Relaxed structures: P63/mmc WB2(0001) on R-3c AlF3(01-12)

10 cells of WB2(0001) on 3 of AlF3(01-12), with [1-100] along [01-1-1]; the film is strained by −4.0% and −4.3% in the plane and +2.6% along its normal. The learned potential PET-MAD placed the film on the substrate, for up to three pairs of terminations. DFT then relaxed up to 6 Å on each side of the interface, with the rest of the substrate held and the rest of the film rigid, and the same atoms of each slab alone.

The interface (36 Al, 80 B, 108 F and 40 W atoms), relaxed in r2SCAN+rVV10:
264
Lattice="0 4.9969 0 -14.3854 0 0 0 0 48" pbc="T T F"
F -10.074 1.122 6.556
F -5.279 1.122 6.556
F -0.484 1.122 6.556
F -12.867 2.048 7.937
F -8.072 2.048 7.937
F -3.277 2.048 7.937
F -13.28 4.502 7.882
F -8.485 4.502 7.882
F -3.69 4.502 7.882
Al -14.351 0.986 8.137
Al -9.556 0.986 8.137
Al -4.761 0.986 8.137
Al -11.992 3.463 8.486
Al -7.197 3.463 8.486
Al -2.402 3.463 8.486
F -10.535 2.482 8.648
F -5.74 2.482 8.648
F -0.945 2.482 8.648
F -10.959 4.879 8.599
F -6.164 4.879 8.599
F -1.369 4.879 8.599
F -13.918 0.884 9.991
F -9.123 0.884 9.991
F -4.327 0.884 9.991
F -12.534 3.39 10.13
F -7.738 3.39 10.13
F -2.943 3.39 10.13
F -11.033 1.811 11.432
F -6.238 1.811 11.432
F -1.443 1.811 11.432
F -10.551 4.304 11.429
F -5.755 4.304 11.429
F -0.96 4.304 11.429
Al -14.378 0.793 11.751
Al -9.583 0.793 11.751
Al -4.788 0.793 11.751
Al -11.983 3.288 11.83
Al -7.188 3.288 11.83
Al -2.393 3.288 11.83
F -13.429 2.273 12.148
F -8.634 2.273 12.148
F -3.839 2.273 12.148
F -12.944 4.771 12.148
F -8.149 4.771 12.148
F -3.354 4.771 12.148
F -10.075 0.692 13.527
F -5.28 0.692 13.527
F -0.485 0.692 13.527
F -11.503 3.191 13.527
F -6.708 3.191 13.527
F -1.913 3.191 13.527
F -12.944 1.61 14.906
F -8.149 1.61 14.906
F -3.354 1.61 14.906
F -13.429 4.108 14.906
F -8.634 4.108 14.906
F -3.839 4.108 14.906
Al -9.59 0.593 15.256
Al -4.795 0.593 15.256
Al 0 0.593 15.256
Al -11.988 3.092 15.256
Al -7.193 3.092 15.256
Al -2.398 3.092 15.256
F -10.547 2.075 15.605
F -5.752 2.075 15.605
F -0.957 2.075 15.605
F -11.031 4.573 15.605
F -6.236 4.573 15.605
F -1.441 4.573 15.605
F -13.901 0.494 16.984
F -9.106 0.494 16.984
F -4.311 0.494 16.984
F -12.472 2.993 16.984
F -7.677 2.993 16.984
F -2.882 2.993 16.984
F -11.031 1.412 18.364
F -6.236 1.412 18.364
F -1.441 1.412 18.364
F -10.547 3.911 18.364
F -5.752 3.911 18.364
F -0.957 3.911 18.364
Al -9.59 0.395 18.713
Al -4.795 0.395 18.713
Al 0 0.395 18.713
Al -11.988 2.894 18.713
Al -7.193 2.894 18.713
Al -2.398 2.894 18.713
F -13.429 1.877 19.062
F -8.634 1.877 19.062
F -3.839 1.877 19.062
F -12.944 4.376 19.062
F -8.149 4.376 19.062
F -3.354 4.376 19.062
F -10.075 0.297 20.441
F -5.28 0.297 20.441
F -0.485 0.297 20.441
F -11.503 2.795 20.441
F -6.708 2.795 20.441
F -1.913 2.795 20.441
F -12.943 1.207 21.823
F -8.151 1.217 21.833
F -3.353 1.21 21.817
F -13.437 3.709 21.837
F -8.648 3.705 21.823
F -3.852 3.71 21.826
Al -9.593 0.197 22.179
Al -4.799 0.202 22.184
Al -0.007 0.2 22.175
Al -11.989 2.692 22.168
Al -7.194 2.703 22.168
Al -2.406 2.697 22.166
F -10.537 1.689 22.523
F -5.751 1.692 22.521
F -0.96 1.689 22.516
F -11.04 4.178 22.517
F -6.242 4.185 22.533
F -1.448 4.176 22.523
F -13.916 0.105 23.902
F -9.128 0.092 23.913
F -4.336 0.111 23.919
F -12.466 2.587 23.901
F -7.673 2.615 23.9
F -2.885 2.579 23.897
F -11.055 1.003 25.345
F -6.253 0.996 25.313
F -1.47 0.993 25.311
F -10.56 3.537 25.329
F -5.76 3.538 25.312
F -0.97 3.548 25.294
Al -0.012 0.02 25.643
Al -12.012 2.512 25.63
Al -7.208 2.502 25.621
Al -2.418 2.5 25.619
Al -9.595 0.011 25.66
Al -4.801 0.007 25.679
F -8.666 1.496 25.946
F -12.982 3.996 25.95
F -3.365 3.992 25.95
F -13.47 1.503 25.969
F -3.886 1.502 26.009
F -8.179 3.99 25.992
F -11.563 2.44 27.325
F -6.712 2.416 27.284
F -1.925 2.439 27.282
W -12.995 1.343 29.225
W -10.09 1.337 29.211
W -4.351 1.289 29.234
W -1.447 1.343 29.193
W -7.231 1.363 29.207
W -11.539 3.836 29.202
W -5.776 3.831 29.196
W -2.919 3.801 29.217
W -8.681 3.872 29.237
W -0.015 3.875 29.243
B -11.54 2.18 30.744
B -8.66 2.178 30.747
B -5.782 2.162 30.745
B -2.91 2.159 30.747
B -4.344 4.649 30.746
B -12.974 4.679 30.744
B -10.105 4.681 30.742
B -7.221 4.685 30.736
B -1.473 4.678 30.739
B -0.035 2.172 30.752
B -10.099 1.348 31.346
B -11.539 3.845 31.349
B -5.787 3.832 31.343
B -2.906 3.826 31.349
B -12.979 1.345 31.355
B -7.226 1.338 31.353
B -4.346 1.324 31.35
B -1.47 1.333 31.351
B -8.663 3.842 31.36
B -0.03 3.838 31.363
W -11.539 2.18 32.976
W -8.663 2.176 32.981
W -5.788 2.172 32.975
W -2.907 2.171 32.976
W -0.033 2.172 32.984
W -12.981 4.67 32.992
W -10.096 4.673 32.99
W -7.224 4.668 32.989
W -4.348 4.664 32.994
W -1.467 4.666 32.99
B -11.54 0.51 34.66
B -8.663 0.51 34.66
B -5.785 0.51 34.66
B -2.909 0.51 34.66
B -0.031 0.51 34.66
B -12.978 1.344 34.66
B -10.101 1.344 34.66
B -7.224 1.344 34.66
B -4.347 1.344 34.66
B -1.47 1.344 34.66
B -12.978 3.008 34.66
B -10.101 3.008 34.66
B -7.224 3.008 34.66
B -4.347 3.008 34.66
B -1.47 3.008 34.66
B -11.54 3.842 34.66
B -8.662 3.842 34.66
B -5.785 3.842 34.66
B -2.908 3.842 34.66
B -0.031 3.842 34.66
W -11.54 2.176 36.337
W -8.663 2.176 36.337
W -5.786 2.176 36.337
W -2.909 2.176 36.337
W -0.032 2.176 36.337
W -12.979 4.675 36.337
W -10.102 4.675 36.337
W -7.225 4.675 36.337
W -4.348 4.675 36.337
W -1.471 4.675 36.337
B -12.979 1.339 37.909
B -10.102 1.339 37.909
B -7.225 1.339 37.909
B -4.348 1.339 37.909
B -1.471 1.339 37.909
B -11.541 3.837 37.909
B -8.664 3.837 37.909
B -5.787 3.837 37.909
B -2.91 3.837 37.909
B -0.033 3.837 37.909
B -11.541 2.175 38.543
B -8.664 2.175 38.543
B -5.787 2.175 38.543
B -2.91 2.175 38.543
B -0.032 2.175 38.543
B -12.979 4.673 38.543
B -10.102 4.673 38.543
B -7.225 4.673 38.543
B -4.348 4.673 38.543
B -1.471 4.673 38.543
W -12.976 1.343 40.161
W -10.099 1.343 40.161
W -7.222 1.343 40.161
W -4.345 1.343 40.161
W -1.468 1.343 40.161
W -11.537 3.841 40.161
W -8.66 3.841 40.161
W -5.783 3.841 40.161
W -2.906 3.841 40.161
W -0.029 3.841 40.161
B -11.539 0.508 41.8
B -8.662 0.508 41.8
B -5.785 0.508 41.8
B -2.908 0.508 41.8
B -0.031 0.508 41.8
B -11.54 2.172 41.801
B -8.662 2.172 41.801
B -5.785 2.172 41.801
B -2.908 2.172 41.801
B -0.031 2.172 41.801
B -12.977 3.007 41.8
B -10.1 3.007 41.8
B -7.223 3.007 41.8
B -4.346 3.007 41.8
B -1.469 3.007 41.8
B -12.978 4.67 41.801
B -10.101 4.67 41.801
B -7.224 4.67 41.801
B -4.347 4.67 41.801
B -1.47 4.67 41.801

The strained slab of P63/mmc WB2(0001) alone (80 B and 40 W atoms), relaxed in r2SCAN+rVV10:
120
Lattice="0 4.9969 0 -14.3854 0 0 0 0 25.6" pbc="T T F"
W -13.032 1.369 6.491
W -10.155 1.369 6.491
W -7.278 1.369 6.491
W -4.401 1.369 6.491
W -1.523 1.369 6.491
W -11.593 3.867 6.491
W -8.716 3.867 6.491
W -5.839 3.867 6.491
W -2.962 3.867 6.491
W -0.085 3.867 6.491
B -11.593 2.205 8.02
B -8.716 2.205 8.02
B -5.839 2.205 8.02
B -2.962 2.205 8.02
B -0.085 2.205 8.02
B -13.032 4.703 8.02
B -10.155 4.703 8.02
B -7.278 4.703 8.02
B -4.401 4.703 8.02
B -1.524 4.703 8.02
B -13.032 1.368 8.631
B -10.155 1.368 8.631
B -7.278 1.368 8.631
B -4.401 1.368 8.631
B -1.524 1.368 8.631
B -11.593 3.866 8.631
B -8.716 3.866 8.631
B -5.839 3.866 8.631
B -2.962 3.866 8.631
B -0.085 3.866 8.631
W -11.593 2.204 10.26
W -8.716 2.204 10.26
W -5.839 2.204 10.26
W -2.962 2.204 10.26
W -0.085 2.204 10.26
W -13.032 4.702 10.26
W -10.155 4.702 10.26
W -7.278 4.702 10.26
W -4.401 4.702 10.26
W -1.523 4.702 10.26
B -11.593 0.542 11.931
B -8.716 0.542 11.931
B -5.839 0.542 11.931
B -2.962 0.542 11.931
B -0.085 0.542 11.931
B -13.032 1.376 11.932
B -10.155 1.376 11.932
B -7.278 1.376 11.932
B -4.401 1.376 11.932
B -1.524 1.376 11.932
B -13.032 3.041 11.931
B -10.155 3.041 11.931
B -7.278 3.041 11.931
B -4.401 3.041 11.931
B -1.524 3.041 11.931
B -11.593 3.875 11.932
B -8.716 3.875 11.932
B -5.839 3.875 11.932
B -2.962 3.875 11.932
B -0.085 3.875 11.932
W -11.594 2.208 13.608
W -8.717 2.208 13.608
W -5.84 2.208 13.608
W -2.963 2.208 13.608
W -0.086 2.208 13.608
W -13.033 4.707 13.608
W -10.156 4.707 13.608
W -7.278 4.707 13.608
W -4.401 4.707 13.608
W -1.524 4.707 13.608
B -13.033 1.371 15.18
B -10.156 1.371 15.18
B -7.279 1.371 15.18
B -4.402 1.371 15.18
B -1.525 1.371 15.18
B -11.595 3.869 15.18
B -8.717 3.869 15.18
B -5.84 3.869 15.18
B -2.963 3.869 15.18
B -0.086 3.869 15.18
B -11.594 2.207 15.815
B -8.717 2.207 15.815
B -5.84 2.207 15.815
B -2.963 2.207 15.815
B -0.086 2.207 15.815
B -13.033 4.706 15.815
B -10.156 4.706 15.815
B -7.279 4.706 15.815
B -4.402 4.706 15.815
B -1.525 4.706 15.815
W -13.03 1.375 17.433
W -10.152 1.375 17.433
W -7.276 1.375 17.433
W -4.398 1.375 17.433
W -1.521 1.375 17.433
W -11.591 3.874 17.433
W -8.714 3.874 17.433
W -5.837 3.874 17.433
W -2.96 3.874 17.433
W -0.083 3.874 17.433
B -11.593 0.541 19.071
B -8.716 0.541 19.071
B -5.839 0.541 19.071
B -2.961 0.541 19.071
B -0.084 0.541 19.071
B -11.593 2.204 19.072
B -8.716 2.204 19.072
B -5.839 2.204 19.072
B -2.962 2.204 19.072
B -0.085 2.204 19.072
B -13.031 3.039 19.071
B -10.154 3.039 19.071
B -7.277 3.039 19.071
B -4.4 3.039 19.071
B -1.523 3.039 19.071
B -13.032 4.703 19.072
B -10.155 4.703 19.072
B -7.278 4.703 19.072
B -4.401 4.703 19.072
B -1.524 4.703 19.072

The interface (36 Al, 80 B, 108 F and 40 W atoms), relaxed in r2SCAN+rVV10:
264
Lattice="0 4.9969 0 -14.3854 0 0 0 0 50.4" pbc="T T F"
F -10.074 1.122 7.264
F -5.279 1.122 7.264
F -0.484 1.122 7.264
F -12.867 2.048 8.645
F -8.072 2.048 8.645
F -3.277 2.048 8.645
F -13.28 4.502 8.59
F -8.485 4.502 8.59
F -3.69 4.502 8.59
Al -14.351 0.986 8.845
Al -9.556 0.986 8.845
Al -4.761 0.986 8.845
Al -11.992 3.463 9.194
Al -7.197 3.463 9.194
Al -2.402 3.463 9.194
F -10.959 4.879 9.307
F -6.164 4.879 9.307
F -1.369 4.879 9.307
F -10.535 2.482 9.356
F -5.74 2.482 9.356
F -0.945 2.482 9.356
F -13.918 0.884 10.699
F -9.123 0.884 10.699
F -4.327 0.884 10.699
F -12.534 3.39 10.838
F -7.738 3.39 10.838
F -2.943 3.39 10.838
F -11.033 1.811 12.14
F -6.238 1.811 12.14
F -1.443 1.811 12.14
F -10.551 4.304 12.137
F -5.755 4.304 12.137
F -0.96 4.304 12.137
Al -14.378 0.793 12.459
Al -9.583 0.793 12.459
Al -4.788 0.793 12.459
Al -11.983 3.288 12.538
Al -7.188 3.288 12.538
Al -2.393 3.288 12.538
F -13.429 2.273 12.856
F -8.634 2.273 12.856
F -3.839 2.273 12.856
F -12.944 4.771 12.856
F -8.149 4.771 12.856
F -3.354 4.771 12.856
F -10.075 0.692 14.235
F -5.28 0.692 14.235
F -0.485 0.692 14.235
F -11.503 3.191 14.235
F -6.708 3.191 14.235
F -1.913 3.191 14.235
F -12.944 1.61 15.614
F -8.149 1.61 15.614
F -3.354 1.61 15.614
F -13.429 4.108 15.614
F -8.634 4.108 15.614
F -3.839 4.108 15.614
Al -9.59 0.593 15.964
Al -4.795 0.593 15.964
Al 0 0.593 15.964
Al -11.988 3.092 15.964
Al -7.193 3.092 15.964
Al -2.398 3.092 15.964
F -10.547 2.075 16.313
F -5.752 2.075 16.313
F -0.957 2.075 16.313
F -11.031 4.573 16.313
F -6.236 4.573 16.313
F -1.441 4.573 16.313
F -13.901 0.494 17.692
F -9.106 0.494 17.692
F -4.311 0.494 17.692
F -12.472 2.993 17.692
F -7.677 2.993 17.692
F -2.882 2.993 17.692
F -11.031 1.412 19.072
F -6.236 1.412 19.072
F -1.441 1.412 19.072
F -10.547 3.911 19.072
F -5.752 3.911 19.072
F -0.957 3.911 19.072
Al -9.59 0.395 19.421
Al -4.795 0.395 19.421
Al 0 0.395 19.421
Al -11.988 2.894 19.421
Al -7.193 2.894 19.421
Al -2.398 2.894 19.421
F -13.429 1.877 19.77
F -8.634 1.877 19.77
F -3.839 1.877 19.77
F -12.944 4.376 19.77
F -8.149 4.376 19.77
F -3.354 4.376 19.77
F -10.075 0.297 21.149
F -5.28 0.297 21.149
F -0.485 0.297 21.149
F -11.503 2.795 21.149
F -6.708 2.795 21.149
F -1.913 2.795 21.149
F -12.926 1.211 22.507
F -8.124 1.208 22.511
F -3.329 1.202 22.513
F -13.423 3.686 22.514
F -8.62 3.69 22.515
F -3.817 3.697 22.522
Al -14.366 0.185 22.842
Al -9.57 0.187 22.842
Al -4.777 0.186 22.843
Al -11.978 2.686 22.913
Al -7.179 2.685 22.913
Al -2.383 2.681 22.914
F -10.529 1.665 23.233
F -5.736 1.658 23.244
F -0.932 1.665 23.229
F -11.008 4.168 23.243
F -6.216 4.172 23.244
F -1.419 4.166 23.237
F -13.803 0.071 24.533
F -9.007 0.088 24.534
F -4.219 0.081 24.535
F -12.462 2.58 24.657
F -7.661 2.579 24.659
F -2.864 2.585 24.661
F -11.015 0.975 25.982
F -6.228 0.969 25.989
F -1.424 0.98 25.965
F -10.595 3.582 25.99
F -5.804 3.574 26
F -1.013 3.583 26.025
Al -14.36 4.991 26.176
Al -9.562 4.991 26.177
Al -4.773 4.983 26.18
Al -11.998 2.474 26.467
Al -7.209 2.474 26.47
Al -2.414 2.466 26.477
F -13.468 1.399 26.728
F -8.675 1.401 26.726
F -3.89 1.398 26.716
F -13.073 3.94 26.762
F -8.279 3.942 26.767
F -3.496 3.929 26.778
F -1.847 2.32 28.035
F -11.431 2.364 28.03
F -6.641 2.374 28.029
B -9.117 0.587 30.645
B -11.995 2.253 30.65
B -9.116 2.254 30.624
B -3.364 2.253 30.635
B -0.483 2.253 30.639
B -1.924 4.75 30.628
B -13.432 4.752 30.615
B -10.555 4.751 30.623
B -7.678 4.751 30.624
B -4.802 4.752 30.616
B -11.995 0.588 30.664
B -6.239 0.588 30.666
B -3.364 0.588 30.652
B -0.485 0.588 30.651
B -6.237 2.252 30.664
B -13.433 3.088 30.657
B -10.552 3.09 30.675
B -7.681 3.089 30.67
B -4.799 3.088 30.661
B -1.924 3.09 30.679
W -13.434 1.42 32.302
W -10.554 1.42 32.297
W -7.681 1.421 32.298
W -4.798 1.42 32.304
W -1.924 1.42 32.295
W -11.995 3.922 32.3
W -9.117 3.921 32.304
W -6.239 3.923 32.301
W -3.364 3.921 32.303
W -0.484 3.921 32.303
B -11.994 0.587 33.916
B -9.117 0.588 33.916
B -6.24 0.587 33.916
B -3.362 0.587 33.916
B -0.486 0.587 33.915
B -13.433 3.085 33.916
B -10.555 3.086 33.916
B -7.679 3.086 33.916
B -4.801 3.085 33.916
B -1.924 3.086 33.916
B -13.433 1.421 34.505
B -10.556 1.421 34.504
B -7.679 1.421 34.504
B -4.801 1.421 34.506
B -1.924 1.421 34.503
B -11.994 3.919 34.504
B -9.117 3.919 34.505
B -6.24 3.919 34.505
B -3.363 3.919 34.505
B -0.486 3.919 34.504
W -11.994 0.586 36.123
W -9.117 0.586 36.123
W -6.24 0.586 36.123
W -3.363 0.586 36.123
W -0.486 0.586 36.123
W -13.433 3.084 36.123
W -10.556 3.084 36.123
W -7.679 3.084 36.123
W -4.802 3.084 36.123
W -1.925 3.084 36.123
B -13.432 1.417 37.799
B -10.555 1.417 37.799
B -7.678 1.417 37.799
B -4.801 1.417 37.799
B -1.924 1.417 37.799
B -11.994 2.251 37.798
B -9.117 2.251 37.798
B -6.24 2.251 37.798
B -3.362 2.251 37.798
B -0.485 2.251 37.798
B -11.994 3.916 37.799
B -9.117 3.916 37.799
B -6.24 3.916 37.799
B -3.363 3.916 37.799
B -0.486 3.916 37.799
B -13.432 4.75 37.798
B -10.555 4.75 37.798
B -7.678 4.75 37.798
B -4.801 4.75 37.798
B -1.924 4.75 37.798
W -11.994 0.585 39.466
W -9.117 0.585 39.466
W -6.24 0.585 39.466
W -3.363 0.585 39.466
W -0.486 0.585 39.466
W -13.432 3.083 39.466
W -10.555 3.083 39.466
W -7.678 3.083 39.466
W -4.801 3.083 39.466
W -1.924 3.083 39.466
B -13.432 1.419 41.046
B -10.555 1.419 41.046
B -7.678 1.419 41.046
B -4.801 1.419 41.046
B -1.924 1.419 41.046
B -11.994 3.917 41.046
B -9.117 3.917 41.046
B -6.24 3.917 41.046
B -3.362 3.917 41.046
B -0.485 3.917 41.046
B -11.993 0.584 41.677
B -9.116 0.584 41.677
B -6.239 0.584 41.677
B -3.362 0.584 41.677
B -0.485 0.584 41.677
B -13.432 3.082 41.677
B -10.554 3.082 41.677
B -7.677 3.082 41.677
B -4.8 3.082 41.677
B -1.923 3.082 41.677
W -13.432 1.421 43.204
W -10.555 1.421 43.204
W -7.678 1.421 43.204
W -4.801 1.421 43.204
W -1.923 1.421 43.204
W -11.993 3.919 43.204
W -9.116 3.919 43.204
W -6.239 3.919 43.204
W -3.362 3.919 43.204
W -0.485 3.919 43.204

The strained slab of P63/mmc WB2(0001) alone (80 B and 40 W atoms), relaxed in r2SCAN+rVV10:
120
Lattice="0 4.9969 0 -14.3854 0 0 0 0 25.6" pbc="T T F"
B -11.996 0.578 6.525
B -9.119 0.578 6.525
B -6.242 0.578 6.525
B -3.365 0.578 6.525
B -0.488 0.578 6.525
B -11.996 2.242 6.503
B -9.119 2.242 6.502
B -6.242 2.242 6.502
B -3.365 2.242 6.502
B -0.488 2.242 6.502
B -13.434 3.076 6.525
B -10.557 3.076 6.525
B -7.68 3.076 6.525
B -4.803 3.076 6.525
B -1.926 3.076 6.525
B -13.434 4.74 6.502
B -10.557 4.74 6.502
B -7.68 4.74 6.502
B -4.803 4.74 6.502
B -1.926 4.74 6.502
W -13.434 1.411 8.17
W -10.557 1.411 8.17
W -7.68 1.411 8.17
W -4.803 1.411 8.17
W -1.926 1.411 8.17
W -11.996 3.909 8.17
W -9.119 3.909 8.17
W -6.242 3.909 8.17
W -3.365 3.909 8.17
W -0.487 3.909 8.17
B -11.996 0.576 9.786
B -9.119 0.576 9.786
B -6.242 0.576 9.786
B -3.364 0.576 9.786
B -0.487 0.576 9.786
B -13.434 3.075 9.786
B -10.557 3.075 9.786
B -7.68 3.075 9.786
B -4.803 3.075 9.786
B -1.926 3.075 9.786
B -13.434 1.409 10.375
B -10.557 1.41 10.375
B -7.68 1.41 10.375
B -4.803 1.409 10.375
B -1.926 1.409 10.375
B -11.996 3.908 10.375
B -9.119 3.908 10.375
B -6.242 3.908 10.375
B -3.364 3.908 10.375
B -0.487 3.908 10.375
W -11.996 0.575 11.992
W -9.119 0.575 11.992
W -6.242 0.575 11.992
W -3.365 0.575 11.992
W -0.487 0.575 11.992
W -13.434 3.073 11.992
W -10.557 3.073 11.992
W -7.68 3.073 11.992
W -4.803 3.073 11.992
W -1.926 3.073 11.992
B -13.434 1.406 13.668
B -10.557 1.406 13.668
B -7.68 1.406 13.668
B -4.802 1.406 13.668
B -1.925 1.406 13.668
B -11.995 2.24 13.667
B -9.118 2.24 13.667
B -6.241 2.24 13.667
B -3.364 2.24 13.667
B -0.487 2.24 13.667
B -11.995 3.905 13.668
B -9.118 3.905 13.668
B -6.241 3.905 13.668
B -3.364 3.905 13.668
B -0.487 3.905 13.668
B -13.434 4.739 13.667
B -10.556 4.739 13.667
B -7.679 4.739 13.667
B -4.802 4.739 13.667
B -1.925 4.739 13.667
W -11.995 0.574 15.336
W -9.118 0.574 15.336
W -6.241 0.574 15.336
W -3.364 0.574 15.336
W -0.487 0.574 15.336
W -13.434 3.072 15.336
W -10.557 3.072 15.336
W -7.68 3.072 15.336
W -4.802 3.072 15.336
W -1.925 3.072 15.336
B -13.434 1.408 16.916
B -10.556 1.408 16.916
B -7.679 1.408 16.916
B -4.802 1.408 16.916
B -1.925 1.408 16.916
B -11.995 3.906 16.916
B -9.118 3.906 16.916
B -6.241 3.906 16.916
B -3.364 3.906 16.916
B -0.487 3.906 16.916
B -11.994 0.573 17.546
B -9.117 0.573 17.546
B -6.24 0.573 17.546
B -3.363 0.573 17.546
B -0.486 0.573 17.546
B -13.433 3.071 17.546
B -10.556 3.071 17.546
B -7.679 3.071 17.546
B -4.802 3.071 17.546
B -1.925 3.071 17.546
W -13.433 1.409 19.073
W -10.556 1.409 19.073
W -7.679 1.409 19.073
W -4.802 1.409 19.073
W -1.925 1.409 19.073
W -11.995 3.908 19.073
W -9.117 3.908 19.073
W -6.24 3.908 19.073
W -3.363 3.908 19.073
W -0.486 3.908 19.073
